Relaxed structures: P21/m MoTe2(001) on Pmn21 Cu2MgSiSe4(110)

3 cells of MoTe2(001) on 1 of Cu2MgSiSe4(110), with [100] along [001]; the film is strained by +2.6% and −0.8% in the plane and −0.9% along its normal. The learned potential PET-MAD placed the film on the substrate, for up to three pairs of terminations. DFT then relaxed up to 6 Å on each side of the interface, with the rest of the substrate held and the rest of the film rigid, and the same atoms of each slab alone.

The interface (20 Cu, 10 Mg, 12 Mo, 40 Se, 10 Si and 24 Te atoms), relaxed in r2SCAN+rVV10:
116
Lattice="6.4949 0 0 0 10.4114 0 0 0 51.2" pbc="T T F"
Se 3.87 6.82 6.511
Se 0.899 9.459 7.083
Mg 6.12 7.321 7.536
Cu 3.121 8.767 7.567
Se 3.951 3.351 7.663
Si 3.256 5.425 8.21
Se 0.945 5.288 8.263
Cu 6.098 3.316 8.469
Se 4.296 10.219 8.992
Si 0.104 10.106 9.102
Se 0.978 1.758 9.511
Cu 3.428 2.023 9.54
Cu 6.489 6.363 10.206
Se 4.073 6.179 10.263
Se 0.73 8.609 10.745
Mg 3.321 8.623 10.76
Mg 0.078 2.631 11.736
Se 3.992 2.596 11.778
Cu 3.244 4.853 12.143
Se 0.858 5.069 12.147
Cu 6.491 9.427 12.883
Se 4.105 9.465 13.095
Si 3.304 1.177 13.439
Se 1.01 1.092 13.538
Se 4.258 5.825 14.092
Si 0.057 5.74 14.191
Se 0.858 7.864 14.535
Cu 3.244 7.901 14.747
Se 4.105 1.848 15.483
Cu 6.491 2.063 15.487
Se 0.745 4.321 15.852
Mg 3.325 4.285 15.894
Se 3.992 8.615 16.92
Mg 0.078 8.65 16.878
Cu 3.244 0.461 17.285
Se 0.858 0.676 17.289
Cu 6.491 5.034 18.025
Se 4.105 5.072 18.237
Si 3.304 7.195 18.581
Se 1.01 7.111 18.68
Se 4.258 1.432 19.234
Si 0.057 1.347 19.333
Se 0.858 3.471 19.676
Cu 3.244 3.509 19.889
Se 4.105 7.866 20.625
Cu 6.491 8.082 20.629
Se 0.745 10.339 20.994
Mg 3.325 10.304 21.036
Mg 0.078 4.258 22.02
Se 3.992 4.222 22.061
Cu 3.244 6.479 22.427
Se 0.858 6.695 22.431
Cu 6.491 0.641 23.167
Se 4.105 0.679 23.379
Si 3.304 2.803 23.723
Se 1.01 2.718 23.822
Se 4.258 7.451 24.376
Si 0.057 7.366 24.475
Se 0.858 9.489 24.818
Cu 3.244 9.527 25.031
Se 4.105 3.474 25.766
Cu 6.491 3.689 25.77
Se 0.747 5.93 26.118
Mg 3.317 5.9 26.149
Mg 0.07 10.271 27.173
Se 3.969 10.288 27.202
Se 0.856 2.317 27.532
Cu 3.252 2.171 27.665
Cu 0.081 6.495 28.349
Se 4.172 6.705 28.439
Si 3.32 8.811 28.836
Se 1.026 8.637 28.916
Cu 3.011 4.993 29.541
Si 0.106 3.05 29.576
Se 4.27 3.02 29.677
Se 0.784 5.112 30.158
Cu 6.301 9.965 30.404
Se 4.109 9.32 30.912
Se 0.785 1.547 31.143
Mg 3.315 1.307 31.327
Te 6.164 3.332 33.8
Te 6.208 6.759 33.819
Te 6.215 10.176 33.843
Te 3.069 1.54 34.365
Te 3.029 5.045 34.364
Te 3.033 8.455 34.418
Mo 5.561 1.561 35.731
Mo 5.536 5.034 35.774
Mo 5.545 8.466 35.794
Mo 1.409 3.307 35.888
Mo 1.42 10.2 35.929
Mo 1.398 6.747 35.952
Te 3.921 3.281 37.275
Te 3.924 6.743 37.316
Te 3.941 10.236 37.291
Te 0.758 1.559 37.841
Te 0.75 4.999 37.881
Te 0.756 8.491 37.901
Te 4.511 1.546 40.846
Te 4.511 5.016 40.846
Te 4.511 8.487 40.846
Te 1.242 3.287 41.463
Te 1.242 6.758 41.463
Te 1.242 10.228 41.463
Mo 5.205 3.284 42.784
Mo 5.205 6.755 42.784
Mo 5.205 10.225 42.784
Mo 2.859 1.551 42.979
Mo 2.859 5.022 42.979
Mo 2.859 8.492 42.979
Te 0.332 1.552 44.332
Te 0.332 5.022 44.332
Te 0.332 8.493 44.332
Te 3.564 3.285 44.919
Te 3.564 6.756 44.919
Te 3.564 10.226 44.919

The slab of Pmn21 Cu2MgSiSe4(110) alone (20 Cu, 10 Mg, 40 Se and 10 Si atoms), relaxed in r2SCAN+rVV10:
80
Lattice="6.4949 0 0 0 10.4114 0 0 0 38.4" pbc="T T F"
Se 3.87 6.82 6.765
Se 0.899 9.459 7.336
Mg 6.12 7.321 7.789
Cu 3.121 8.767 7.82
Se 3.951 3.351 7.916
Se 0.945 5.288 8.516
Si 3.256 5.425 8.463
Cu 6.098 3.316 8.722
Se 4.296 10.219 9.246
Si 0.104 10.106 9.356
Se 0.978 1.758 9.764
Cu 3.428 2.023 9.794
Se 4.073 6.179 10.517
Cu 6.489 6.363 10.46
Se 0.73 8.609 10.998
Mg 3.321 8.623 11.014
Mg 0.078 2.631 11.99
Se 3.992 2.596 12.031
Cu 3.244 4.853 12.396
Se 0.858 5.069 12.401
Cu 6.491 9.427 13.136
Se 4.105 9.465 13.349
Si 3.304 1.177 13.693
Se 1.01 1.092 13.791
Se 4.258 5.825 14.345
Si 0.057 5.74 14.444
Se 0.858 7.864 14.788
Cu 3.244 7.901 15
Se 4.105 1.848 15.736
Cu 6.491 2.063 15.74
Se 0.745 4.321 16.106
Mg 3.325 4.285 16.147
Mg 0.078 8.65 17.131
Se 3.992 8.615 17.173
Cu 3.244 0.461 17.538
Se 0.858 0.676 17.542
Cu 6.491 5.034 18.278
Se 4.105 5.072 18.491
Si 3.304 7.195 18.834
Se 1.01 7.111 18.933
Se 4.258 1.432 19.487
Si 0.057 1.347 19.586
Se 0.858 3.471 19.93
Cu 3.244 3.509 20.142
Se 4.105 7.866 20.878
Cu 6.491 8.082 20.882
Se 0.745 10.339 21.247
Mg 3.325 10.304 21.289
Se 3.992 4.222 22.315
Mg 0.078 4.258 22.273
Cu 3.244 6.479 22.68
Se 0.858 6.695 22.684
Cu 6.491 0.641 23.42
Se 4.105 0.679 23.633
Si 3.304 2.803 23.976
Se 1.01 2.718 24.075
Se 4.258 7.451 24.629
Si 0.057 7.366 24.728
Se 0.858 9.489 25.072
Cu 3.244 9.527 25.284
Se 4.105 3.474 26.02
Cu 6.491 3.689 26.024
Se 0.747 5.937 26.378
Mg 3.308 5.897 26.384
Mg 0.068 10.302 27.407
Se 3.964 10.333 27.433
Cu 3.229 2.202 27.942
Se 0.83 2.34 27.88
Cu 0.14 6.543 28.604
Se 4.209 6.753 28.633
Si 3.355 8.822 29.063
Se 1.045 8.721 29.189
Cu 2.906 5.149 29.702
Si 0.04 3.093 29.936
Se 4.221 3.201 29.901
Se 0.731 5.178 30.442
Mg 2.875 1.182 30.606
Cu 6.364 10.163 30.618
Se 4.144 9.462 31.09
Se 0.644 1.713 31.654

The strained slab of P21/m MoTe2(001) alone (12 Mo and 24 Te atoms), relaxed in r2SCAN+rVV10:
36
Lattice="6.4949 0 0 0 10.4114 0 0 0 24" pbc="T T F"
Te 6.272 3.29 6.485
Te 6.272 6.761 6.485
Te 6.272 10.231 6.485
Te 3.085 1.556 7.059
Te 3.085 5.026 7.059
Te 3.085 8.496 7.059
Mo 5.606 1.555 8.425
Mo 5.606 5.025 8.425
Mo 5.606 8.496 8.425
Mo 1.468 3.29 8.604
Mo 1.468 6.761 8.604
Mo 1.468 10.231 8.604
Te 3.99 3.289 9.948
Te 3.99 6.76 9.948
Te 3.99 10.23 9.948
Te 0.808 1.554 10.545
Te 0.808 5.025 10.545
Te 0.808 8.495 10.545
Te 4.646 1.551 13.387
Te 4.646 5.021 13.387
Te 4.646 8.492 13.387
Te 1.377 3.292 14.004
Te 1.377 6.763 14.004
Te 1.377 10.233 14.004
Mo 5.34 3.289 15.326
Mo 5.34 6.76 15.326
Mo 5.34 10.23 15.326
Mo 2.993 1.556 15.52
Mo 2.993 5.027 15.52
Mo 2.993 8.497 15.52
Te 0.466 1.557 16.873
Te 0.466 5.027 16.873
Te 0.466 8.498 16.873
Te 3.698 3.29 17.461
Te 3.698 6.761 17.461
Te 3.698 10.231 17.461

The interface (20 Cu, 10 Mg, 12 Mo, 40 Se, 10 Si and 24 Te atoms), relaxed in r2SCAN+rVV10:
116
Lattice="6.4949 0 0 0 10.4114 0 0 0 51.2" pbc="T T F"
Se 3.87 6.82 6.513
Se 0.899 9.459 7.084
Mg 6.12 7.321 7.537
Cu 3.121 8.767 7.568
Se 3.951 3.351 7.664
Si 3.256 5.425 8.211
Se 0.945 5.288 8.264
Cu 6.098 3.316 8.47
Se 4.296 10.219 8.993
Si 0.104 10.106 9.104
Se 0.978 1.758 9.512
Cu 3.428 2.023 9.542
Cu 6.489 6.363 10.208
Se 4.073 6.179 10.265
Se 0.73 8.609 10.746
Mg 3.321 8.623 10.762
Mg 0.078 2.631 11.737
Se 3.992 2.596 11.779
Cu 3.244 4.853 12.144
Se 0.858 5.069 12.149
Cu 6.491 9.427 12.884
Se 4.105 9.465 13.097
Si 3.304 1.177 13.44
Se 1.01 1.092 13.539
Se 4.258 5.825 14.093
Si 0.057 5.74 14.192
Se 0.858 7.864 14.536
Cu 3.244 7.901 14.748
Se 4.105 1.848 15.484
Cu 6.491 2.063 15.488
Se 0.745 4.321 15.853
Mg 3.325 4.285 15.895
Se 3.992 8.615 16.921
Mg 0.078 8.65 16.879
Cu 3.244 0.461 17.286
Se 0.858 0.676 17.29
Cu 6.491 5.034 18.026
Se 4.105 5.072 18.239
Si 3.304 7.195 18.582
Se 1.01 7.111 18.681
Se 4.258 1.432 19.235
Si 0.057 1.347 19.334
Se 0.858 3.471 19.678
Cu 3.244 3.509 19.89
Se 4.105 7.866 20.626
Cu 6.491 8.082 20.63
Se 0.745 10.339 20.995
Mg 3.325 10.304 21.037
Mg 0.078 4.258 22.021
Se 3.992 4.222 22.063
Cu 3.244 6.479 22.428
Se 0.858 6.695 22.432
Cu 6.491 0.641 23.168
Se 4.105 0.679 23.38
Si 3.304 2.803 23.724
Se 1.01 2.718 23.823
Se 4.258 7.451 24.377
Si 0.057 7.366 24.476
Se 0.858 9.489 24.819
Cu 3.244 9.527 25.032
Se 4.105 3.474 25.768
Cu 6.491 3.689 25.772
Se 0.746 5.93 26.12
Mg 3.317 5.9 26.151
Mg 0.069 10.27 27.174
Se 3.967 10.287 27.204
Se 0.854 2.316 27.533
Cu 3.25 2.171 27.666
Cu 0.08 6.494 28.351
Se 4.17 6.704 28.442
Si 3.317 8.81 28.837
Se 1.023 8.637 28.917
Cu 3.008 4.991 29.542
Si 0.102 3.049 29.576
Se 4.265 3.018 29.679
Se 0.781 5.111 30.159
Cu 6.297 9.963 30.404
Se 4.104 9.32 30.914
Se 0.778 1.546 31.145
Mg 3.308 1.306 31.33
Te 6.153 3.329 33.804
Te 6.197 6.757 33.824
Te 6.205 10.175 33.846
Te 3.052 1.538 34.371
Te 3.009 5.043 34.37
Te 3.012 8.454 34.423
Mo 5.547 1.559 35.733
Mo 5.521 5.03 35.775
Mo 5.529 8.466 35.794
Mo 1.394 3.301 35.897
Mo 1.405 10.202 35.939
Mo 1.382 6.746 35.962
Te 3.912 3.278 37.278
Te 3.915 6.742 37.319
Te 3.932 10.234 37.296
Te 0.727 1.558 37.851
Te 0.719 4.996 37.887
Te 0.724 8.49 37.907
Te 3.482 1.545 40.861
Te 3.482 5.015 40.861
Te 3.482 8.486 40.861
Te 0.2 3.281 41.474
Te 0.2 6.752 41.474
Te 0.2 10.222 41.474
Mo 4.171 3.283 42.803
Mo 4.171 6.754 42.803
Mo 4.171 10.224 42.803
Mo 1.825 1.551 42.989
Mo 1.825 5.021 42.989
Mo 1.825 8.492 42.989
Te 5.791 1.553 44.348
Te 5.791 5.023 44.348
Te 5.791 8.493 44.348
Te 2.524 3.285 44.931
Te 2.524 6.756 44.931
Te 2.524 10.226 44.931

The strained slab of P21/m MoTe2(001) alone (12 Mo and 24 Te atoms), relaxed in r2SCAN+rVV10:
36
Lattice="6.4949 0 0 0 10.4114 0 0 0 24" pbc="T T F"
Te 6.213 3.283 6.487
Te 6.212 6.754 6.486
Te 6.213 10.224 6.487
Te 3.006 1.548 7.063
Te 3.006 5.019 7.063
Te 3.005 8.489 7.064
Mo 5.536 1.548 8.422
Mo 5.535 5.019 8.422
Mo 5.536 8.489 8.422
Mo 1.395 3.282 8.619
Mo 1.396 6.751 8.619
Mo 1.396 10.226 8.619
Te 3.927 3.282 9.953
Te 3.928 6.752 9.953
Te 3.928 10.223 9.953
Te 0.7 1.547 10.556
Te 0.701 5.017 10.555
Te 0.702 8.488 10.554
Te 3.318 1.549 13.39
Te 3.318 5.019 13.39
Te 3.318 8.49 13.39
Te 0.036 3.285 14.002
Te 0.036 6.756 14.002
Te 0.036 10.226 14.002
Mo 4.007 3.287 15.331
Mo 4.007 6.758 15.331
Mo 4.007 10.228 15.331
Mo 1.66 1.555 15.518
Mo 1.66 5.025 15.518
Mo 1.66 8.496 15.518
Te 5.627 1.557 16.876
Te 5.627 5.027 16.876
Te 5.627 8.498 16.876
Te 2.36 3.29 17.459
Te 2.36 6.76 17.459
Te 2.36 10.23 17.459
